Relaxed surfaces of LuGeHf2AsIr (Pmmn)

Miller indices refer to the conventional cell with roughly a = 3.8 Å, b = 4.0 Å, c = 15.7 Å. A slab's termination, or an adsorbate's site, needn't be the most stable one. Unless it was free, the lattice is the bulk crystal's, which may come from another functional.

A (001) slab (2 As, 2 Ge, 4 Hf, 2 Ir and 2 Lu atoms), relaxed in RPBE:
12
Lattice="3.8443 0 0 0 4.0503 0 0 0 28.2943" pbc="T T F"
As 0.961 1.013 7.49
Lu 2.883 3.038 7.846
Hf 0.961 1.013 10.297
Ge 2.883 3.038 10.716
Ir 2.883 1.013 12.467
Hf 0.961 3.038 13.139
Hf 2.883 1.013 15.155
Ir 0.961 3.038 15.827
Ge 0.961 1.013 17.578
Hf 2.883 3.038 17.997
Lu 0.961 1.013 20.449
As 2.883 3.038 20.804

A (001) slab with CO added as an adsorbate (8 As, 1 C, 8 Ge, 16 Hf, 8 Ir, 8 Lu and 1 O atoms), relaxed in RPBE with the first 24 atoms held:
50
Lattice="0 8.1006 0 -7.6885 -4.0503 0 0 0 28.2943" pbc="T T F"
As -6.727 -3.038 6.24
As -6.727 1.013 6.24
As -2.883 1.013 6.24
As -2.883 5.063 6.24
Lu -4.805 -1.013 6.596
Lu -4.805 3.038 6.596
Lu -0.961 3.038 6.596
Lu -0.961 7.088 6.596
Hf -6.727 -3.038 9.047
Hf -6.727 1.013 9.047
Hf -2.883 1.013 9.047
Hf -2.883 5.063 9.047
Ge -4.805 -1.013 9.466
Ge -4.805 3.038 9.466
Ge -0.961 3.038 9.466
Ge -0.961 7.088 9.466
Ir -4.805 1.013 11.217
Ir -0.961 1.013 11.217
Ir -4.805 5.063 11.217
Ir -0.961 5.063 11.217
Hf -6.727 -1.013 11.889
Hf -2.883 -1.013 11.889
Hf -6.727 3.038 11.889
Hf -2.883 3.038 11.889
Hf -4.806 1.013 13.908
Hf -0.962 1.013 13.908
Hf -4.807 5.065 13.908
Hf -0.961 5.065 13.908
Ir -6.729 -1.011 14.575
Ir -2.883 -1.009 14.571
Ir -6.728 3.039 14.575
Ir -2.883 3.037 14.572
Ge -6.731 -3.037 16.329
Ge -6.725 1.014 16.33
Ge -2.883 1.014 16.333
Ge -2.883 5.065 16.334
Hf -4.802 -1.017 16.749
Hf -4.802 3.045 16.749
Hf -0.964 3.045 16.75
Hf -0.964 7.083 16.75
Lu -6.726 -3.035 19.195
Lu -6.729 1.015 19.195
Lu -2.883 1.015 19.195
Lu -2.883 5.066 19.258
As -4.813 -1 19.542
As -4.813 3.032 19.543
As -0.953 3.032 19.542
As -0.953 7.1 19.543
C -2.886 5.109 21.7
O -2.891 5.142 22.847
